Relaxed point defects in Lu2ZrO5 (Cmcm)

Each is one defect in a periodic cell, named by the atoms that it adds and removes. Nearby atoms may have rearranged, and its site needn't be the most stable one. Unless it was free, the lattice is the bulk crystal's, which may come from another functional.

One interstitial Ga atom (GaLu20O50Zr10, net moment 1 μB), relaxed in r2SCAN with the lattice free:
81
Lattice="0 -0.0001 10.7858 0.0243 -10.9839 0 10.1047 16.453 -0.0001" pbc="T T T"
Lu 2.014 -3.97 0.691
Lu 4.044 1.524 0.714
Lu 6.051 7.002 0.688
Lu 10.119 6.985 0.685
Lu 8.092 12.486 0.689
O 4.058 -3.255 0.881
O 2.007 2.239 0.909
O 6.093 2.232 0.904
O 8.085 7.717 0.88
O 10.106 13.22 0.897
O 2.071 -6.032 1.269
O 0.01 -0.536 1.261
O 4.063 -0.544 1.286
O 6.111 4.944 1.25
O 8.103 10.425 1.276
Zr 2.044 -7.477 2.69
O 2.031 -2.688 2.69
Zr 0.006 -1.968 2.69
Zr 4.055 -1.998 2.69
O 4.059 2.81 2.69
O 8.111 2.79 2.689
Zr 6.095 3.503 2.69
O 6.062 8.247 2.689
O 10.107 8.273 2.689
Zr 8.094 8.973 2.689
O 2.071 -6.032 4.11
O 0.01 -0.536 4.119
O 4.063 -0.544 4.093
O 6.11 4.944 4.129
O 8.102 10.425 4.103
O 4.058 -3.255 4.498
O 2.007 2.239 4.47
O 6.093 2.232 4.475
O 8.085 7.717 4.499
O 10.106 13.22 4.482
Lu 2.014 -3.97 4.688
Lu 4.044 1.524 4.665
Lu 6.052 7.002 4.691
Lu 10.119 6.985 4.694
Lu 8.092 12.486 4.69
Lu 2.045 -7.03 6.073
Lu 0.019 -1.552 6.09
Lu 4.047 -1.503 6.063
Lu 6.088 3.898 6.066
Lu 8.128 9.431 6.06
O 4.051 3.168 6.173
O 0.029 -7.775 6.271
O 2.049 -2.281 6.272
O 8.114 3.2 6.277
O 6.077 8.722 6.263
O 1.84 -4.962 6.624
O 8.106 11.478 6.65
O 4.038 0.541 6.654
O 5.945 6.006 6.711
O 10.118 5.984 6.664
Zr 0.034 -9.025 8.082
Zr 2.103 -3.545 8.082
O 0.019 -2.8 8.082
O 4.084 -2.543 8.082
Zr 4.062 1.98 8.082
O 6.106 2.587 8.082
O 2.025 2.675 8.083
Ga 4.328 5.4 8.083
Zr 6.045 7.638 8.082
O 8.102 8.185 8.082
Zr 8.121 12.909 8.082
O 1.841 -4.962 9.541
O 4.038 0.541 9.511
O 5.943 6.006 9.454
O 10.118 5.983 9.5
O 8.106 11.478 9.515
O 0.029 -7.776 9.894
O 2.049 -2.281 9.892
O 8.114 3.199 9.888
O 6.078 8.722 9.902
O 4.051 3.168 9.992
Lu 2.045 -7.03 10.092
Lu 0.019 -1.552 10.075
Lu 4.047 -1.503 10.102
Lu 6.088 3.898 10.099
Lu 8.128 9.431 10.105
